Relaxed crystal structures

La6BiO12 (R-3), relaxed in r2SCAN:
{"group": "R-3", "cell": {"a": 10.459, "c": 9.963}, "sites": [["La", "18f", 0.0495, 0.2576, 0.652], ["Bi", "3a", 0, 0, 0], ["O", "18f", 0.0371, 0.226, 0.4027], ["O", "18f", 0.0425, 0.1933, 0.8915]]}
